Relaxed structures from a DFT study of Cu (Fm-3m); in tension along [210]

They can include metastable forms, forms that only their symmetry keeps from distorting, and reference structures, such as a clean host or a free molecule. Many lattices were held, and may come from another functional.

The crystal (Cu), relaxed in r2SCAN with its tensile strain held at 1% and its other strains free:
{"group": "C2/m", "cell": {"a": 3.568, "b": 3.551, "c": 2.531, "beta": 134.51}, "sites": [["Cu", "2a", 0, 0, 0]]}

The crystal (Cu), relaxed in r2SCAN with its tensile strain held at 2.5% and its other strains free:
{"group": "C2/m", "cell": {"a": 3.57, "b": 3.515, "c": 2.537, "beta": 133.86}, "sites": [["Cu", "2a", 0, 0, 0]]}

The crystal (Cu), relaxed in r2SCAN with its tensile strain held at 5% and its other strains free:
{"group": "C2/m", "cell": {"a": 3.6, "b": 3.442, "c": 2.551, "beta": 133.02}, "sites": [["Cu", "2a", 0, 0, 0]]}

The crystal (Cu), relaxed in r2SCAN with its tensile strain held at 10% and its other strains free:
{"group": "C2/m", "cell": {"a": 3.765, "b": 3.205, "c": 2.603, "beta": 132.45}, "sites": [["Cu", "2a", 0, 0, 0]]}

The crystal (Cu), relaxed in r2SCAN with its tensile strain held at 6.25% and its other strains free:
{"group": "C2/m", "cell": {"a": 3.629, "b": 3.394, "c": 2.561, "beta": 132.74}, "sites": [["Cu", "2a", 0, 0, 0]]}

The crystal (Cu), relaxed in r2SCAN with its tensile strain held at 8.75% and its other strains free:
{"group": "C2/m", "cell": {"a": 3.714, "b": 3.276, "c": 2.586, "beta": 132.47}, "sites": [["Cu", "2a", 0, 0, 0]]}

The crystal (Cu), relaxed in r2SCAN with its tensile strain held at 7.5% and its other strains free:
{"group": "C2/m", "cell": {"a": 3.668, "b": 3.339, "c": 2.572, "beta": 132.56}, "sites": [["Cu", "2a", 0, 0, 0]]}

The crystal (Cu), relaxed in PBEsol with its tensile strain held at 1% and its other strains free:
{"group": "C2/m", "cell": {"a": 3.558, "b": 3.542, "c": 2.523, "beta": 134.51}, "sites": [["Cu", "2a", 0, 0, 0]]}

The crystal (Cu), relaxed in PBEsol with its tensile strain held at 2.5% and its other strains free:
{"group": "C2/m", "cell": {"a": 3.56, "b": 3.507, "c": 2.529, "beta": 133.85}, "sites": [["Cu", "2a", 0, 0, 0]]}

The crystal (Cu), relaxed in PBEsol with its tensile strain held at 5% and its other strains free:
{"group": "C2/m", "cell": {"a": 3.587, "b": 3.437, "c": 2.541, "beta": 132.98}, "sites": [["Cu", "2a", 0, 0, 0]]}

The crystal (Cu), relaxed in PBEsol with its tensile strain held at 10% and its other strains free:
{"group": "C2/m", "cell": {"a": 3.747, "b": 3.208, "c": 2.588, "beta": 132.32}, "sites": [["Cu", "2a", 0, 0, 0]]}

The crystal (Cu), relaxed in PBEsol with its tensile strain held at 6.25% and its other strains free:
{"group": "C2/m", "cell": {"a": 3.616, "b": 3.389, "c": 2.55, "beta": 132.69}, "sites": [["Cu", "2a", 0, 0, 0]]}

The crystal (Cu), relaxed in PBEsol with its tensile strain held at 8.75% and its other strains free:
{"group": "C2/m", "cell": {"a": 3.698, "b": 3.275, "c": 2.572, "beta": 132.37}, "sites": [["Cu", "2a", 0, 0, 0]]}

The crystal (Cu), relaxed in PBEsol with its tensile strain held at 7.5% and its other strains free:
{"group": "C2/m", "cell": {"a": 3.654, "b": 3.336, "c": 2.56, "beta": 132.49}, "sites": [["Cu", "2a", 0, 0, 0]]}

The crystal (Cu), relaxed in RPBE with its tensile strain held at 1% and its other strains free:
{"group": "C2/m", "cell": {"a": 3.668, "b": 3.652, "c": 2.6, "beta": 134.51}, "sites": [["Cu", "2a", 0, 0, 0]]}

The crystal (Cu), relaxed in RPBE with its tensile strain held at 2.5% and its other strains free:
{"group": "C2/m", "cell": {"a": 3.67, "b": 3.617, "c": 2.607, "beta": 133.86}, "sites": [["Cu", "2a", 0, 0, 0]]}

The crystal (Cu), relaxed in RPBE with its tensile strain held at 5% and its other strains free:
{"group": "C2/m", "cell": {"a": 3.698, "b": 3.546, "c": 2.619, "beta": 132.98}, "sites": [["Cu", "2a", 0, 0, 0]]}

The crystal (Cu), relaxed in RPBE with its tensile strain held at 10% and its other strains free:
{"group": "C2/m", "cell": {"a": 3.859, "b": 3.317, "c": 2.664, "beta": 132.27}, "sites": [["Cu", "2a", 0, 0, 0]]}

The crystal (Cu), relaxed in RPBE with its tensile strain held at 6.25% and its other strains free:
{"group": "C2/m", "cell": {"a": 3.727, "b": 3.498, "c": 2.627, "beta": 132.68}, "sites": [["Cu", "2a", 0, 0, 0]]}

The crystal (Cu), relaxed in RPBE with its tensile strain held at 8.75% and its other strains free:
{"group": "C2/m", "cell": {"a": 3.807, "b": 3.388, "c": 2.648, "beta": 132.3}, "sites": [["Cu", "2a", 0, 0, 0]]}

The crystal (Cu), relaxed in RPBE with its tensile strain held at 7.5% and its other strains free:
{"group": "C2/m", "cell": {"a": 3.764, "b": 3.446, "c": 2.637, "beta": 132.47}, "sites": [["Cu", "2a", 0, 0, 0]]}
